Relaxed structures: In0.9375Ga0.0625As/GaAs0.0625Sb0.9375 on AlAs0.375Sb0.625(001)

Each layer is strained to the substrate's lattice, and an alloy is one quasirandom cell.

A superlattice of the two layers (As26Ga25In23Sb22), relaxed in r2SCAN:
96
Lattice="8.4527 0 0 0 8.4527 0 0 0 36.9735" pbc="T T T"
In 0.029 4.222 0.734
In 4.197 4.222 0.734
In 0.002 0.005 0.774
In 4.224 0.004 0.775
As 2.113 0.014 2.329
As 6.34 0.005 2.31
As 2.113 4.213 2.323
As 6.34 4.22 2.258
In 6.34 6.328 3.833
In 2.113 2.114 3.902
In 6.34 2.124 3.852
In 2.113 6.339 3.854
As 4.251 2.117 5.434
As 8.428 2.117 5.434
As 4.233 6.336 5.386
As 8.446 6.336 5.386
In 4.252 4.248 6.965
In 8.427 4.248 6.965
In 4.254 8.431 6.96
In 8.425 8.431 6.96
As 2.113 0 8.467
As 2.113 4.227 8.468
As 6.34 4.326 8.562
As 6.34 8.353 8.561
In 2.113 2.115 10.01
In 6.34 2.114 10.005
In 2.113 6.338 10.009
Ga 6.34 6.339 10.004
As 4.231 2.117 11.547
As 8.449 2.117 11.547
As 4.33 6.335 11.451
As 8.349 6.335 11.451
In 4.249 8.427 13.045
In 8.43 8.427 13.045
In 4.259 4.252 13.062
In 8.42 4.252 13.062
As 2.113 4.25 14.571
As 2.113 8.43 14.564
As 6.34 8.448 14.62
As 6.34 4.232 14.667
In 2.113 2.111 16.1
In 2.113 6.342 16.143
In 6.34 2.088 16.187
In 6.34 6.365 16.2
As 0.035 2.092 17.714
As 4.192 2.092 17.714
As 0.026 6.36 17.735
As 4.2 6.36 17.735
Ga 0.014 4.222 19.015
Ga 4.213 4.222 19.015
Ga 0.091 0.004 19.105
Ga 4.135 0.004 19.105
As 2.113 0.002 20.558
Sb 6.34 0.004 20.567
Sb 2.113 4.225 20.567
Sb 6.34 4.223 20.551
Ga 2.113 2.017 22.018
Ga 2.113 6.437 22.015
Ga 6.34 2.115 22.104
Ga 6.34 6.338 22.099
Sb 0.019 2.097 23.617
Sb 4.207 2.097 23.617
Sb 0.019 6.356 23.614
Sb 4.208 6.356 23.614
Ga 4.227 0 25.181
Ga 8.452 0 25.181
Ga 0.017 4.227 25.16
Ga 4.209 4.227 25.16
Sb 2.113 0 26.725
Sb 6.34 0 26.727
Sb 2.113 4.227 26.727
Sb 6.34 4.227 26.725
Ga 2.113 2.113 28.271
Ga 6.34 2.099 28.293
Ga 2.113 6.34 28.271
Ga 6.34 6.354 28.293
Sb 0.015 2.096 29.836
Sb 4.211 2.096 29.836
Sb 0.015 6.357 29.836
Sb 4.211 6.357 29.836
Ga 0.091 0 31.432
Ga 4.135 0 31.432
Ga 0 4.227 31.352
Ga 4.226 4.227 31.352
As 2.113 0 32.884
Sb 2.113 4.226 32.89
Sb 6.34 4.227 32.899
Sb 6.34 8.452 32.898
Ga 2.113 2.014 34.348
Ga 2.113 6.439 34.348
Ga 6.34 2.108 34.445
Ga 6.34 6.344 34.448
Sb 0.026 2.091 35.934
Sb 4.2 2.091 35.934
Sb 0.028 6.361 35.941
Sb 4.198 6.361 35.941
